Relaxed structures: CdInGaSe2Te2

A uniaxial stress strained CdInGaSe2Te2 along [001]. Positive strain is tensile. Indices refer to the conventional cell of the ordered crystal (C2). The atoms and the rest of the lattice relaxed, so that the only stress is the imposed one.

CdInGaSe2Te2 (C2), relaxed in AM05 (VASP):
{"group": "C2", "cell": {"a": 8.496, "b": 11.461, "c": 6.111, "beta": 133.22}, "sites": [["Cd", "2a", 0, 0.9992, 0], ["Ga", "2b", 0, 0.2627, 0.5], ["In", "2a", 0, 0.5011, 0], ["Se", "4c", 0.2373, 0.3626, 0.9831], ["Te", "4c", 0.2316, 0.6488, 0.4992]]}

CdInGaSe2Te2 (C2), relaxed in r2SCAN+SOC (our DFT code):
{"group": "C2", "cell": {"a": 8.572, "b": 11.471, "c": 6.157, "beta": 133.27}, "sites": [["Cd", "2a", 0, 0.9984, 0], ["Ga", "2b", 0, 0.2629, 0.5], ["In", "2a", 0, 0.5009, 0], ["Se", "4c", 0.234, 0.3637, 0.978], ["Te", "4c", 0.2343, 0.648, 0.498]]}

CdInGaSe2Te2 (C2), -2.4% uniaxial strain along [001], relaxed in r2SCAN (our DFT code):
{"group": "C2", "cell": {"a": 8.506, "b": 11.608, "c": 6.01, "beta": 132.51}, "sites": [["Cd", "2a", 0, 0.9966, 0], ["Ga", "2b", 0, 0.2624, 0.5], ["In", "2a", 0, 0.5024, 0], ["Se", "4c", 0.2338, 0.364, 0.9806], ["Te", "4c", 0.235, 0.6482, 0.5023]]}

CdInGaSe2Te2 (C2), -2.4% uniaxial strain along [001], relaxed in PBEsol (our DFT code):
{"group": "C2", "cell": {"a": 8.355, "b": 11.515, "c": 5.911, "beta": 132.47}, "sites": [["Cd", "2a", 0, 0.9974, 0], ["Ga", "2b", 0, 0.2619, 0.5], ["In", "2a", 0, 0.5026, 0], ["Se", "4c", 0.2414, 0.3612, 0.9934], ["Te", "4c", 0.2284, 0.6507, 0.5048]]}

CdInGaSe2Te2 (C2), -2.4% uniaxial strain along [001], relaxed in AM05 (VASP):
{"group": "C2", "cell": {"a": 8.428, "b": 11.593, "c": 5.963, "beta": 132.42}, "sites": [["Cd", "2a", 0, 0.9974, 0], ["Ga", "2b", 0, 0.2623, 0.5], ["In", "2a", 0, 0.5026, 0], ["Se", "4c", 0.2372, 0.3628, 0.986], ["Te", "4c", 0.2321, 0.649, 0.5038]]}

CdInGaSe2Te2 (C2), -2.4% uniaxial strain along [001], relaxed in r2SCAN+SOC (our DFT code):
{"group": "C2", "cell": {"a": 8.503, "b": 11.616, "c": 6.01, "beta": 132.51}, "sites": [["Cd", "2a", 0, 0.9966, 0], ["Ga", "2b", 0, 0.2625, 0.5], ["In", "2a", 0, 0.5025, 0], ["Se", "4c", 0.2339, 0.364, 0.9807], ["Te", "4c", 0.235, 0.6481, 0.5025]]}

CdInGaSe2Te2 (C2), -1.2% uniaxial strain along [001], relaxed in r2SCAN (our DFT code):
{"group": "C2", "cell": {"a": 8.539, "b": 11.535, "c": 6.084, "beta": 132.9}, "sites": [["Cd", "2a", 0, 0.9976, 0], ["Ga", "2b", 0, 0.2626, 0.5], ["In", "2a", 0, 0.5017, 0], ["Se", "4c", 0.2339, 0.3638, 0.9793], ["Te", "4c", 0.2346, 0.6482, 0.5]]}

CdInGaSe2Te2 (C2), -1.2% uniaxial strain along [001], relaxed in PBEsol (our DFT code):
{"group": "C2", "cell": {"a": 8.386, "b": 11.442, "c": 5.984, "beta": 132.86}, "sites": [["Cd", "2a", 0, 0.9982, 0], ["Ga", "2b", 0, 0.2622, 0.5], ["In", "2a", 0, 0.502, 0], ["Se", "4c", 0.2415, 0.361, 0.9921], ["Te", "4c", 0.2281, 0.6507, 0.5025]]}

CdInGaSe2Te2 (C2), -1.2% uniaxial strain along [001], relaxed in AM05 (VASP):
{"group": "C2", "cell": {"a": 8.461, "b": 11.526, "c": 6.037, "beta": 132.82}, "sites": [["Cd", "2a", 0, 0.9983, 0], ["Ga", "2b", 0, 0.2624, 0.5], ["In", "2a", 0, 0.5019, 0], ["Se", "4c", 0.2372, 0.3626, 0.9846], ["Te", "4c", 0.2318, 0.6489, 0.5015]]}

CdInGaSe2Te2 (C2), -1.2% uniaxial strain along [001], relaxed in r2SCAN+SOC (our DFT code):
{"group": "C2", "cell": {"a": 8.536, "b": 11.543, "c": 6.083, "beta": 132.9}, "sites": [["Cd", "2a", 0, 0.9975, 0], ["Ga", "2b", 0, 0.2627, 0.5], ["In", "2a", 0, 0.5017, 0], ["Se", "4c", 0.234, 0.3638, 0.9794], ["Te", "4c", 0.2346, 0.6481, 0.5002]]}

CdInGaSe2Te2 (C2), +1.2% uniaxial strain along [001], relaxed in r2SCAN (our DFT code):
{"group": "C2", "cell": {"a": 8.611, "b": 11.391, "c": 6.232, "beta": 133.64}, "sites": [["Cd", "2a", 0, 0.9995, 0], ["Ga", "2b", 0, 0.263, 0.5], ["In", "2a", 0, 0.5001, 0], ["Se", "4c", 0.2338, 0.3636, 0.9763], ["Te", "4c", 0.2341, 0.648, 0.4957]]}

CdInGaSe2Te2 (C2), +1.2% uniaxial strain along [001], relaxed in PBEsol (our DFT code):
{"group": "C2", "cell": {"a": 8.455, "b": 11.298, "c": 6.129, "beta": 133.59}, "sites": [["Cd", "2a", 0, 0.9999, 0], ["Ga", "2b", 0, 0.2626, 0.5], ["In", "2a", 0, 0.5006, 0], ["Se", "4c", 0.2414, 0.3607, 0.9889], ["Te", "4c", 0.2276, 0.6506, 0.4981]]}

CdInGaSe2Te2 (C2), +1.2% uniaxial strain along [001], relaxed in AM05 (VASP):
{"group": "C2", "cell": {"a": 8.532, "b": 11.398, "c": 6.183, "beta": 133.6}, "sites": [["Cd", "2a", 0, 0.0001, 0], ["Ga", "2b", 0, 0.2629, 0.5], ["In", "2a", 0, 0.5003, 0], ["Se", "4c", 0.2372, 0.3625, 0.9815], ["Te", "4c", 0.2315, 0.6487, 0.4969]]}

CdInGaSe2Te2 (C2), +1.2% uniaxial strain along [001], relaxed in r2SCAN+SOC (our DFT code):
{"group": "C2", "cell": {"a": 8.608, "b": 11.399, "c": 6.231, "beta": 133.64}, "sites": [["Cd", "2a", 0, 0.9994, 0], ["Ga", "2b", 0, 0.2631, 0.5], ["In", "2a", 0, 0.5001, 0], ["Se", "4c", 0.2339, 0.3637, 0.9765], ["Te", "4c", 0.2341, 0.6479, 0.4959]]}

CdInGaSe2Te2 (C2), +2.4% uniaxial strain along [001], relaxed in r2SCAN (our DFT code):
{"group": "C2", "cell": {"a": 8.65, "b": 11.319, "c": 6.23, "beta": 133.27}, "sites": [["Cd", "2a", 0, 0.9996, 0], ["Ga", "2b", 0, 0.2368, 0.5], ["In", "2a", 0, 0.5008, 0], ["Se", "4c", 0.241, 0.1364, 0.9747], ["Te", "4c", 0.2403, 0.8521, 0.5064]]}

CdInGaSe2Te2 (C2), +2.4% uniaxial strain along [001], relaxed in PBEsol (our DFT code):
{"group": "C2", "cell": {"a": 8.491, "b": 11.229, "c": 6.122, "beta": 133.16}, "sites": [["Cd", "2a", 0, 0.9992, 0], ["Ga", "2b", 0, 0.2371, 0.5], ["In", "2a", 0, 0.5002, 0], ["Se", "4c", 0.2459, 0.1394, 0.9872], ["Te", "4c", 0.2315, 0.8495, 0.504]]}

CdInGaSe2Te2 (C2), +2.4% uniaxial strain along [001], relaxed in AM05 (VASP):
{"group": "C2", "cell": {"a": 8.571, "b": 11.336, "c": 6.175, "beta": 133.19}, "sites": [["Cd", "2a", 0, 0.9989, 0], ["Ga", "2b", 0, 0.2369, 0.5], ["In", "2a", 0, 0.5006, 0], ["Se", "4c", 0.2427, 0.1375, 0.9799], ["Te", "4c", 0.2367, 0.8514, 0.5053]]}

CdInGaSe2Te2 (C2), +2.4% uniaxial strain along [001], relaxed in r2SCAN+SOC (our DFT code):
{"group": "C2", "cell": {"a": 8.647, "b": 11.329, "c": 6.228, "beta": 133.25}, "sites": [["Cd", "2a", 0, 0.9996, 0], ["Ga", "2b", 0, 0.2366, 0.5], ["In", "2a", 0, 0.5007, 0], ["Se", "4c", 0.2411, 0.1364, 0.9749], ["Te", "4c", 0.2402, 0.8522, 0.5062]]}

CdInGaSe2Te2 (C2), +2.4% uniaxial strain along [001], other dimensions held, relaxed in r2SCAN (our DFT code):
{"group": "C2", "cell": {"a": 8.671, "b": 11.463, "c": 6.249, "beta": 133.41}, "sites": [["Cd", "2a", 0, 0.9999, 0], ["Ga", "2b", 0, 0.2367, 0.5], ["In", "2a", 0, 0.5007, 0], ["Se", "4c", 0.2401, 0.1353, 0.9724], ["Te", "4c", 0.2418, 0.8531, 0.5061]]}

CdInGaSe2Te2 (C2), +2.4% uniaxial strain along [001], other dimensions held, relaxed in PBEsol (our DFT code):
{"group": "C2", "cell": {"a": 8.515, "b": 11.37, "c": 6.142, "beta": 133.32}, "sites": [["Cd", "2a", 0, 0.9995, 0], ["Ga", "2b", 0, 0.2371, 0.5], ["In", "2a", 0, 0.5002, 0], ["Se", "4c", 0.245, 0.1382, 0.9849], ["Te", "4c", 0.2331, 0.8505, 0.5038]]}

CdInGaSe2Te2 (C2), +2.4% uniaxial strain along [001], other dimensions held, relaxed in AM05 (VASP):
{"group": "C2", "cell": {"a": 8.591, "b": 11.46, "c": 6.198, "beta": 133.33}, "sites": [["Cd", "2a", 0, 0.9992, 0], ["Ga", "2b", 0, 0.2369, 0.5], ["In", "2a", 0, 0.5005, 0], ["Se", "4c", 0.2418, 0.1364, 0.9774], ["Te", "4c", 0.2381, 0.8524, 0.505]]}

CdInGaSe2Te2 (C2), +2.4% uniaxial strain along [001], other dimensions held, relaxed in r2SCAN+SOC (our DFT code):
{"group": "C2", "cell": {"a": 8.669, "b": 11.471, "c": 6.247, "beta": 133.4}, "sites": [["Cd", "2a", 0, 0, 0], ["Ga", "2b", 0, 0.2366, 0.5], ["In", "2a", 0, 0.5007, 0], ["Se", "4c", 0.2402, 0.1353, 0.9725], ["Te", "4c", 0.2416, 0.8532, 0.5059]]}
